Relaxed structures: R-3m HgIn(01-12) on P4/mbm Nb3Si2(100)

4 cells of HgIn(01-12) on 3 of Nb3Si2(100), with [2-1-10] along [001]; the film is strained by +4.6% and −4.7% in the plane and +0.1% along its normal. The learned potential PET-MAD placed the film on the substrate, for up to three pairs of terminations. DFT then relaxed up to 6 Å on each side of the interface, with the rest of the substrate held and the rest of the film rigid, and the same atoms of each slab alone.

The interface (20 Hg, 20 In, 36 Nb and 24 Si atoms), relaxed in r2SCAN+rVV10:
100
Lattice="3.4974 0 0 0 20.1592 0 0 0 40.32" pbc="T T F"
Si 0.002 2.486 7.204
Si 0.002 9.206 7.204
Si 0.002 15.926 7.204
Nb 1.75 4.305 7.759
Nb 1.75 11.025 7.759
Nb 1.75 17.744 7.759
Nb 1.749 1.18 8.651
Nb 1.749 7.9 8.651
Nb 1.749 14.62 8.651
Si 0.002 5.9 8.773
Si 0.002 12.62 8.773
Si 0.002 19.34 8.773
Nb 0.002 3.364 9.763
Nb 0.002 10.083 9.763
Nb 0.002 16.803 9.763
Si 3.496 0.83 10.576
Si 3.496 7.55 10.576
Si 3.496 14.27 10.576
Nb 1.749 5.587 10.93
Nb 1.749 12.307 10.93
Nb 1.749 19.027 10.93
Nb 1.748 2.194 11.959
Nb 1.748 8.914 11.959
Nb 1.748 15.634 11.959
Si 0 4.215 12.239
Si 0 10.934 12.239
Si 0 17.654 12.239
Nb 0 0 13.094
Nb 0 6.72 13.094
Nb 0 13.44 13.094
Si 0 2.505 13.949
Si 0 9.225 13.949
Si 0 15.944 13.949
Nb 1.749 4.514 14.248
Nb 1.749 11.233 14.248
Nb 1.749 17.953 14.248
Nb 1.75 1.132 15.28
Nb 1.75 7.849 15.274
Nb 1.75 14.561 15.262
Si 0.001 5.867 15.619
Si 0.001 12.583 15.604
Si 0.001 19.3 15.615
Nb 0.002 3.365 16.488
Nb 0.002 10.088 16.457
Nb 0.001 16.79 16.467
Si 0.002 0.856 17.307
Si 0.002 7.586 17.321
Si 0.002 14.276 17.297
Nb 1.751 5.625 17.607
Nb 1.751 12.314 17.592
Nb 1.75 19.021 17.63
Nb 1.752 2.267 18.516
Nb 1.751 9.003 18.487
Nb 1.751 15.66 18.465
Si 0.003 4.277 19.023
Si 0.004 10.948 19.008
Si 0.001 17.608 19.063
Nb 0.004 20.092 19.739
Nb 0.005 6.786 19.846
Nb 0.007 13.49 19.824
In 1.756 11.471 21.128
Hg 0.009 2.493 21.164
In 1.756 4.872 21.291
Hg 1.75 8.706 21.363
In 1.758 15.413 21.436
Hg 0.013 17.822 21.754
In 1.755 0.209 22.051
Hg 0.012 13.317 22.864
In 0.007 6.905 22.989
In 0.005 2.877 24.102
Hg 1.812 9.094 24.333
Hg 1.791 15.328 24.555
In 0.069 17.881 24.629
Hg 1.783 0.414 24.838
Hg 1.747 5.38 24.8
In 1.766 11.908 24.816
Hg 0.065 1.334 27.292
In 1.813 3.854 27.292
Hg 0.065 6.374 27.292
In 1.813 8.894 27.292
Hg 0.065 11.414 27.292
In 1.813 13.934 27.292
Hg 0.065 16.454 27.292
In 1.813 18.974 27.292
In 0.072 0.326 30.08
In 0.072 5.366 30.08
In 0.072 10.406 30.08
In 0.072 15.446 30.08
Hg 1.807 2.884 30.156
Hg 1.807 7.924 30.156
Hg 1.807 12.963 30.156
Hg 1.807 18.003 30.156
In 1.806 1.382 32.817
In 1.806 6.422 32.817
In 1.806 11.462 32.817
In 1.806 16.501 32.817
Hg 0.056 3.904 33.138
Hg 0.056 8.944 33.138
Hg 0.056 13.984 33.138
Hg 0.056 19.023 33.138

The strained slab of R-3m HgIn(01-12) alone (20 Hg and 20 In atoms), relaxed in r2SCAN+rVV10:
40
Lattice="3.4974 0 0 0 20.1592 0 0 0 25.6" pbc="T T F"
Hg 0.11 3.931 6.943
Hg 0.11 8.97 6.943
Hg 0.11 14.01 6.943
Hg 0.11 19.05 6.943
In 1.857 1.409 7.287
In 1.857 6.449 7.287
In 1.857 11.488 7.287
In 1.857 16.528 7.287
Hg 1.841 4.848 9.923
Hg 1.841 9.888 9.923
Hg 1.841 14.928 9.923
Hg 1.841 19.967 9.923
In 0.096 2.365 10.025
In 0.096 7.405 10.025
In 0.096 12.445 10.025
In 0.096 17.485 10.025
Hg 0.082 1.429 12.811
In 1.83 3.948 12.811
Hg 0.082 6.468 12.811
In 1.83 8.988 12.811
Hg 0.082 11.508 12.811
In 1.83 14.028 12.811
Hg 0.082 16.548 12.811
In 1.83 19.068 12.811
In 0.089 0.421 15.599
In 0.089 5.46 15.599
In 0.089 10.5 15.599
In 0.089 15.54 15.599
Hg 1.824 2.978 15.675
Hg 1.824 8.018 15.675
Hg 1.824 13.058 15.675
Hg 1.824 18.097 15.675
In 1.823 1.476 18.336
In 1.823 6.516 18.336
In 1.823 11.556 18.336
In 1.823 16.596 18.336
Hg 0.073 3.998 18.657
Hg 0.073 9.038 18.657
Hg 0.073 14.078 18.657
Hg 0.073 19.118 18.657

The interface (20 Hg, 20 In, 36 Nb and 24 Si atoms), relaxed in r2SCAN+rVV10:
100
Lattice="3.4974 0 0 0 20.1592 0 0 0 40.32" pbc="T T F"
Nb 1.748 1.27 7.384
Si 3.496 5.93 7.424
Nb 1.748 7.99 7.384
Si 3.496 12.65 7.424
Nb 1.748 14.709 7.384
Si 3.496 19.37 7.424
Nb 3.496 3.372 8.285
Nb 3.496 10.092 8.285
Nb 3.496 16.812 8.285
Si 3.496 0.862 9.187
Si 3.496 7.582 9.187
Si 3.496 14.301 9.187
Nb 1.749 5.603 9.516
Nb 1.749 12.323 9.516
Nb 1.749 19.043 9.516
Nb 1.748 2.197 10.532
Nb 1.748 8.917 10.532
Nb 1.748 15.636 10.532
Si 3.496 4.182 10.79
Si 3.496 10.902 10.79
Si 3.496 17.622 10.79
Nb 3.495 6.71 11.665
Nb 3.495 13.43 11.665
Nb 3.495 20.149 11.665
Si 0 2.505 12.506
Si 0 9.225 12.506
Si 0 15.944 12.506
Nb 1.749 4.514 12.805
Nb 1.749 11.233 12.805
Nb 1.749 17.953 12.805
Nb 1.749 1.154 13.857
Nb 1.749 7.874 13.857
Nb 1.749 14.593 13.857
Si 0 5.865 14.156
Si 0 12.585 14.156
Si 0 19.304 14.156
Nb 3.496 3.353 15.025
Nb 3.495 10.064 15.009
Nb 0.002 16.796 15.025
Si 3.495 0.831 15.892
Si 3.492 7.546 15.903
Si 0.001 14.281 15.883
Nb 1.745 12.287 16.125
Nb 1.752 18.991 16.146
Nb 1.742 5.572 16.156
Nb 1.741 2.239 17.169
Nb 1.739 8.96 17.156
Nb 1.753 15.663 17.192
Si 3.487 4.246 17.517
Si 3.489 10.956 17.468
Si 0.009 17.658 17.536
Nb 0.009 0.008 18.414
Nb 3.494 13.466 18.393
Nb 3.489 6.737 18.473
Si 3.489 2.549 19.218
Si 3.484 9.309 19.218
Nb 1.736 11.31 19.31
Si 0.01 15.962 19.289
Nb 1.733 4.6 19.391
Nb 1.769 18.014 19.408
Hg 1.807 0.748 20.714
In 1.728 7.818 20.789
In 1.724 13.904 20.802
Hg 3.448 5.611 21.646
Hg 3.454 11.345 21.676
In 0.034 18.803 21.79
In 0.239 2.794 22.051
Hg 1.831 16.395 22.06
Hg 1.618 9.35 23.278
Hg 1.623 13.888 23.902
Hg 1.494 4.679 24.247
In 3.305 7.181 24.291
In 2.204 1.818 24.484
Hg 0.51 19.448 24.489
In 3.404 11.498 24.594
In 3.454 16.44 24.569
In 1.441 0.145 27.174
Hg 3.19 2.664 27.174
In 1.441 5.184 27.174
Hg 3.19 7.704 27.174
In 1.441 10.224 27.174
Hg 3.19 12.744 27.174
In 1.441 15.264 27.174
Hg 3.19 17.784 27.174
Hg 1.435 1.115 30.037
In 3.197 3.672 29.961
Hg 1.435 6.155 30.037
In 3.197 8.712 29.961
Hg 1.435 11.195 30.037
In 3.197 13.752 29.961
Hg 1.435 16.234 30.037
In 3.197 18.792 29.961
In 1.434 2.617 32.699
In 1.434 7.657 32.699
In 1.434 12.696 32.699
In 1.434 17.736 32.699
Hg 3.182 0.095 33.02
Hg 3.182 5.135 33.02
Hg 3.182 10.174 33.02
Hg 3.182 15.214 33.02

The interface (20 Hg, 20 In, 36 Nb and 24 Si atoms), relaxed in r2SCAN+rVV10:
100
Lattice="3.4974 0 0 0 20.1592 0 0 0 40.32" pbc="T T F"
Nb 3.497 6.678 7.223
Nb 3.497 13.398 7.223
Nb 3.497 20.118 7.223
Si 0.001 2.564 7.659
Si 0.001 9.284 7.659
Si 0.001 16.004 7.659
Nb 1.75 4.481 8.316
Nb 1.75 11.201 8.316
Nb 1.75 17.921 8.316
Nb 1.75 1.118 9.096
Nb 1.75 7.837 9.096
Nb 1.75 14.557 9.096
Si 0.001 5.838 9.575
Si 0.001 12.557 9.575
Si 0.001 19.277 9.575
Nb 3.496 3.339 10.32
Nb 3.496 10.059 10.32
Nb 3.496 16.779 10.32
Si 0 0.865 11.184
Si 0 7.585 11.184
Si 0 14.305 11.184
Nb 1.749 5.6 11.538
Nb 1.749 12.319 11.538
Nb 1.749 19.039 11.538
Nb 1.749 2.206 12.537
Nb 1.749 8.926 12.537
Nb 1.749 15.646 12.537
Si 0 4.215 12.836
Si 0 10.934 12.836
Si 0 17.654 12.836
Nb 0 0 13.691
Nb 0 6.72 13.691
Nb 0 13.44 13.691
Si 0 2.527 14.546
Si 0.002 9.238 14.563
Si 0 15.948 14.553
Nb 1.75 4.517 14.828
Nb 1.75 11.234 14.85
Nb 1.748 17.95 14.833
Nb 1.748 1.146 15.848
Nb 1.752 7.866 15.893
Nb 1.748 14.579 15.892
Si 0.002 5.885 16.191
Si 0.001 12.594 16.227
Si 3.497 19.312 16.184
Nb 0.001 3.372 17.065
Nb 0.004 10.063 17.095
Nb 3.497 16.803 17.061
Si 3.496 0.855 17.872
Si 0.008 7.5 18.006
Si 3.493 14.263 18.01
Nb 1.754 5.5 18.084
Nb 1.746 19.033 18.105
Nb 1.75 12.267 18.156
Nb 1.75 2.258 19.144
Nb 1.739 15.844 19.118
Nb 1.762 8.973 19.199
Si 0.012 4.185 19.638
Si 0.01 10.905 19.605
Si 3.493 17.739 19.564
In 0.013 0.205 20.589
In 1.838 6.117 20.931
Hg 1.704 13.63 21.006
Hg 0.09 8.424 21.694
In 3.492 16.023 21.716
In 1.78 10.928 21.777
Hg 1.712 2.643 21.998
Hg 1.796 18.705 22.39
Hg 2.495 5.25 23.57
In 1.421 12.637 24.35
Hg 3.075 10.136 24.446
Hg 3.127 15.023 24.385
Hg 2.711 0.605 24.464
In 0.708 7.471 24.532
In 0.677 3.144 24.716
In 0.174 17.83 24.701
Hg 1.311 2.068 27.34
In 3.06 4.588 27.34
Hg 1.311 7.107 27.34
In 3.06 9.627 27.34
Hg 1.311 12.147 27.34
In 3.06 14.667 27.34
Hg 1.311 17.187 27.34
In 3.06 19.707 27.34
In 1.319 1.06 30.128
In 1.319 6.1 30.128
In 1.319 11.139 30.128
In 1.319 16.179 30.128
Hg 3.054 3.617 30.204
Hg 3.054 8.657 30.204
Hg 3.054 13.697 30.204
Hg 3.054 18.737 30.204
In 3.053 2.115 32.865
In 3.053 7.155 32.865
In 3.053 12.195 32.865
In 3.053 17.235 32.865
Hg 1.303 4.637 33.186
Hg 1.303 9.677 33.186
Hg 1.303 14.717 33.186
Hg 1.303 19.757 33.186
